Relaxed point defects in BaSrTiO4 (Pnma)

Each is one defect in a periodic cell, named by the atoms that it adds and removes. Nearby atoms may have rearranged, and its site needn't be the most stable one. Unless it was free, the lattice is the bulk crystal's, which may come from another functional.

Ti in place of one O atom (Ba16O63Sr16Ti17, charge +5, atomic moments summing to 0.7 μB), loosely relaxed in r2SCAN:
112
Lattice="7.89 -7.8772 0 7.89 7.8772 0 0 0 13.0061" pbc="T T T"
Sr 3.005 -2.225 0.832
Sr 10.923 -4.487 1.222
O 4.485 1.253 1.189
Ba 6.924 -4.943 1.266
O 5.084 -3.086 1.262
O 12.816 -2.888 1.258
Ba 6.874 -1.031 1.288
O 12.751 0.956 1.303
Ba 6.86 2.945 1.26
O 8.792 4.78 1.321
Ba 6.884 6.83 1.262
O 8.942 -2.901 1.372
Sr 10.899 -0.986 1.388
O 8.995 0.961 1.396
O 1.539 1.359 1.362
Sr 10.903 2.62 1.389
Ti 3.005 0.319 1.792
O 1.594 -0.653 2.88
O 4.386 -0.674 2.86
Ti 4.953 -3.145 3.246
O 14.858 0.845 3.164
O 6.886 0.868 3.21
O 10.874 4.726 3.175
O 5.048 -4.965 3.31
O 6.909 -2.862 3.28
Ti 8.864 -2.931 3.31
O 10.874 -2.942 3.309
O 12.82 -0.991 3.289
Ti 8.923 0.893 3.333
Ti 12.812 0.893 3.306
O 4.929 2.938 3.271
Ti 8.879 4.726 3.253
Ti 4.956 4.949 3.287
O 6.948 5.009 3.263
Ti 8.721 -6.803 3.405
O 8.849 -4.92 3.389
O 8.905 -0.984 3.352
O 10.874 0.985 3.376
Ti 5.117 1.072 3.377
O 8.796 2.911 3.352
O 5.021 -2.832 5.128
Sr 6.922 -4.832 5.223
Ba 2.945 -1.097 5.184
Sr 7.034 -1.046 5.243
O 0.998 0.901 5.223
O 4.898 0.916 5.159
O 13.034 0.987 5.195
Sr 6.994 3.032 5.225
O 5.061 4.91 5.207
O 8.826 5.011 5.197
Sr 6.894 6.825 5.215
Ba 10.827 -4.842 5.271
O 8.807 -2.937 5.328
Ba 10.835 -1.01 5.291
O 8.748 0.994 5.293
Ba 10.829 2.907 5.274
O 6.98 -4.894 7.711
O 6.984 -0.967 7.732
O 6.998 2.984 7.706
O 6.991 6.908 7.714
O 10.71 -4.882 7.805
Ba 4.942 -2.929 7.839
O 2.826 -0.965 7.818
Ba 4.918 0.995 7.839
Ba 12.822 -2.917 7.864
O 10.718 -0.897 7.866
Ba 12.826 1.007 7.856
O 10.721 2.989 7.856
Sr 8.856 -6.889 7.956
Sr 8.842 -2.925 7.973
Sr 8.833 0.996 7.97
Sr 8.828 4.949 7.957
O 6.902 -6.87 9.709
O 4.906 -4.897 9.729
Ti 6.917 -4.921 9.726
O 6.897 -2.932 9.73
Ti 2.942 -0.98 9.743
O 4.9 -0.968 9.712
Ti 14.779 -0.95 9.74
O 12.802 -0.944 9.733
O 6.874 1.007 9.717
O 4.907 2.974 9.682
Ti 6.871 2.954 9.724
O 6.879 4.947 9.722
O 8.853 -4.904 9.792
Ti 10.836 -4.888 9.764
O 2.937 -2.918 9.802
O 10.827 -2.907 9.771
O 0.964 -0.96 9.801
Ti 6.897 -0.954 9.75
Ti 10.836 -0.955 9.808
O 8.848 -0.941 9.833
O 2.937 1.015 9.783
O 8.849 2.965 9.814
Ti 10.835 2.974 9.782
O 10.841 1.04 9.875
Sr 5.008 -3.005 11.455
Sr 12.791 -2.909 11.536
Sr 4.849 1.008 11.531
Sr 12.806 0.999 11.585
Ba 8.76 4.896 11.592
O 6.799 -4.92 11.687
O 10.931 -4.832 11.746
Ba 8.868 -2.914 11.671
O 6.755 -0.948 11.708
O 14.682 -0.941 11.693
Ba 1.021 1.009 11.674
Ba 8.856 1.006 11.71
O 6.748 2.966 11.684
O 10.93 -0.971 11.835
O 3.035 -0.927 11.842
O 10.93 3.101 11.918

Ti in place of one Ba atom (Ba15O64Sr16Ti17, charge +2), loosely relaxed in r2SCAN:
112
Lattice="7.89 -7.8772 0 7.89 7.8772 0 0 0 13.0061" pbc="T T T"
O 4.859 0.986 1.125
O 12.715 -2.99 1.237
O 4.826 -2.923 1.236
O 12.745 0.986 1.215
Ba 6.893 -4.922 1.304
O 9.021 -2.964 1.32
Ba 6.949 -1.04 1.302
Ba 14.778 -0.988 1.304
O 1.163 0.982 1.337
O 8.919 0.983 1.328
Ba 6.951 3.009 1.302
O 9.021 4.936 1.319
Sr 10.835 -4.854 1.4
Sr 2.949 -1.056 1.401
Sr 10.886 -0.991 1.427
Sr 10.882 2.961 1.427
Ti 4.913 0.984 2.932
O 6.933 -6.893 3.196
O 4.939 -4.914 3.221
O 6.924 -2.96 3.193
O 12.828 -0.996 3.223
Ti 12.828 0.984 3.236
O 6.924 4.929 3.195
Ti 8.87 -6.893 3.274
O 8.902 -4.925 3.301
Ti 4.939 -2.96 3.257
Ti 8.884 -2.965 3.313
O 10.87 -2.975 3.333
O 2.98 -2.935 3.332
O 1.011 -0.984 3.301
O 8.884 -0.986 3.283
O 4.964 -0.927 3.259
O 3.049 0.983 3.336
O 6.847 0.984 3.308
Ti 8.898 0.984 3.282
O 10.859 0.984 3.27
O 4.964 2.894 3.262
O 8.883 2.955 3.282
Ti 4.939 4.928 3.258
Ti 8.884 4.934 3.312
Sr 6.95 -4.917 5.102
Sr 6.935 -0.95 5.082
Sr 6.933 2.915 5.083
Sr 6.95 6.888 5.102
O 5.084 -2.931 5.183
Ba 10.836 -0.991 5.198
O 12.939 0.985 5.167
Ba 10.838 2.961 5.196
O 5.084 4.899 5.185
O 8.804 -6.892 5.279
O 8.76 -2.932 5.302
Ba 2.996 -0.927 5.251
O 8.828 0.987 5.263
Ba 2.999 2.893 5.25
O 8.756 4.897 5.303
O 4.961 0.964 6.296
O 6.886 -0.511 7.619
O 6.867 2.467 7.622
O 6.959 -4.914 7.717
O 6.96 6.884 7.716
O 10.543 -4.775 7.81
Ba 4.921 -2.891 7.784
O 2.65 -1.129 7.808
O 10.711 -1.016 7.818
Ba 12.844 0.985 7.794
O 10.713 2.986 7.816
Ba 4.92 4.86 7.785
Sr 8.821 -6.893 7.859
Sr 8.841 -2.955 7.914
Ti 5.735 0.966 7.911
Sr 8.977 0.985 7.929
Sr 8.846 4.931 7.913
O 4.921 -0.611 9.385
O 4.917 2.612 9.415
O 6.804 -2.863 9.623
Ti 2.963 -0.922 9.649
O 6.811 4.836 9.619
Ti 6.904 -4.925 9.715
O 12.788 -0.977 9.692
O 2.748 0.988 9.703
O 14.78 0.986 9.733
Ti 2.965 2.893 9.652
O 12.788 2.947 9.693
Ti 6.905 6.895 9.714
O 8.807 -4.87 9.81
O 10.92 -2.972 9.796
O 3.037 -2.93 9.794
Ti 6.901 -0.969 9.85
O 8.818 -1.018 9.782
Ti 10.885 -1.01 9.753
O 6.979 0.986 9.821
O 10.841 0.986 9.768
Ti 6.897 2.938 9.846
O 8.821 2.99 9.773
Ti 10.885 2.98 9.752
O 8.811 6.845 9.813
Sr 4.81 0.987 11.512
Sr 4.853 -2.999 11.639
Sr 12.745 -2.911 11.637
Sr 12.78 0.983 11.589
O 6.747 -4.851 11.663
Ba 8.931 -2.99 11.685
O 14.64 -1.058 11.661
O 3.1 -0.962 11.708
O 6.646 -1.018 11.669
Ba 1 0.989 11.694
Ba 8.97 0.99 11.709
O 3.092 2.937 11.716
O 6.657 2.991 11.669
Ba 8.935 4.956 11.682
O 10.911 -0.979 11.788
O 10.912 2.951 11.788

Ti in place of one Sr atom (Ba16O64Sr15Ti17, charge +2), loosely relaxed in r2SCAN:
112
Lattice="7.89 -7.8772 0 7.89 7.8772 0 0 0 13.0061" pbc="T T T"
O 4.779 1.105 0.85
O 12.74 -2.95 1.216
O 4.828 -2.923 1.193
O 12.729 0.99 1.236
Ba 6.872 -4.921 1.299
O 9.005 -2.953 1.292
Ba 6.877 -0.958 1.265
Ba 14.767 -0.962 1.318
O 1.102 0.987 1.313
O 8.989 1.01 1.309
Ba 6.876 2.959 1.286
O 9.005 4.944 1.292
Sr 10.893 -0.978 1.398
Sr 3.027 -0.917 1.424
Sr 10.897 2.954 1.397
Sr 10.86 -4.891 1.505
O 6.882 1.013 3.146
O 6.916 -6.88 3.217
O 4.935 -4.901 3.222
Ti 4.929 -2.951 3.213
O 6.912 -2.927 3.163
Ti 8.859 -2.93 3.235
Ti 12.831 -2.932 3.229
O 12.826 -0.979 3.238
O 4.93 -0.918 3.152
Ti 8.894 0.998 3.245
O 4.947 2.936 3.193
O 6.926 4.932 3.192
Ti 8.889 4.933 3.225
Ti 8.863 -6.886 3.251
O 8.87 -4.914 3.269
O 2.973 -2.938 3.288
O 10.866 -2.94 3.289
O 0.994 -0.976 3.272
O 8.873 -0.969 3.256
O 3.008 1.002 3.259
O 10.854 1 3.306
Ti 12.818 0.995 3.254
O 8.885 2.971 3.269
Ti 4.967 1.004 3.412
Sr 6.943 -4.927 5.081
O 5.053 -2.891 5.149
Sr 6.988 -1.028 5.094
Sr 7 3.021 5.085
Sr 6.965 6.878 5.086
Ba 10.803 -4.881 5.154
Ba 2.903 -1.008 5.176
Ba 10.822 -0.983 5.183
O 5.069 0.997 5.219
O 12.93 1.001 5.2
Ba 10.819 2.975 5.209
O 5.073 4.902 5.174
O 8.808 -6.895 5.275
O 8.774 -2.946 5.256
O 8.763 1.006 5.264
O 8.787 4.928 5.3
O 7.024 -1.046 7.647
O 6.995 -4.987 7.72
O 10.649 -4.823 7.711
Ba 4.956 -3.017 7.791
O 2.841 -1.065 7.817
O 10.79 -1.018 7.827
Ba 5.004 0.915 7.794
Ba 12.833 0.976 7.837
O 7.021 2.958 7.762
Ba 4.982 4.971 7.798
O 7.053 6.809 7.791
Sr 8.752 -6.926 7.872
Sr 8.786 -2.913 7.867
Sr 8.873 0.937 7.896
O 10.648 3.012 7.901
Sr 8.839 4.908 7.965
Ti 2.947 2.932 9.509
O 4.872 2.936 9.527
O 4.957 -1.054 9.598
O 6.984 0.915 9.59
O 2.899 1.008 9.556
Ti 6.91 -4.916 9.744
O 6.907 -3.012 9.677
Ti 6.872 -0.984 9.735
O 12.841 -0.999 9.736
Ti 2.996 -0.94 9.667
O 14.804 0.94 9.737
Ti 6.846 2.873 9.654
O 12.792 2.925 9.726
O 8.894 -4.939 9.826
O 10.877 -3.014 9.849
O 8.905 -1.042 9.764
Ti 10.821 -1.009 9.78
Ti 14.768 -0.978 9.809
O 10.831 0.975 9.795
Ti 10.858 2.934 9.842
O 1.052 -1.013 9.916
O 6.856 4.813 9.9
O 2.986 -2.896 9.953
O 8.781 2.938 9.96
Sr 12.749 -3.002 11.592
Sr 4.958 -2.906 11.589
O 6.878 -1.114 11.627
Sr 12.769 0.975 11.628
O 6.794 -4.937 11.679
Ba 8.897 -2.976 11.673
O 14.712 -1.002 11.724
Ba 8.838 0.915 11.695
Ba 1.028 0.997 11.679
O 6.2 2.351 11.742
Ba 8.896 4.915 11.691
O 10.943 -1.008 11.788
O 3.526 -0.355 11.833
O 10.923 2.926 11.816
O 3.308 2.633 11.967
Ti 4.576 1.293 12.068
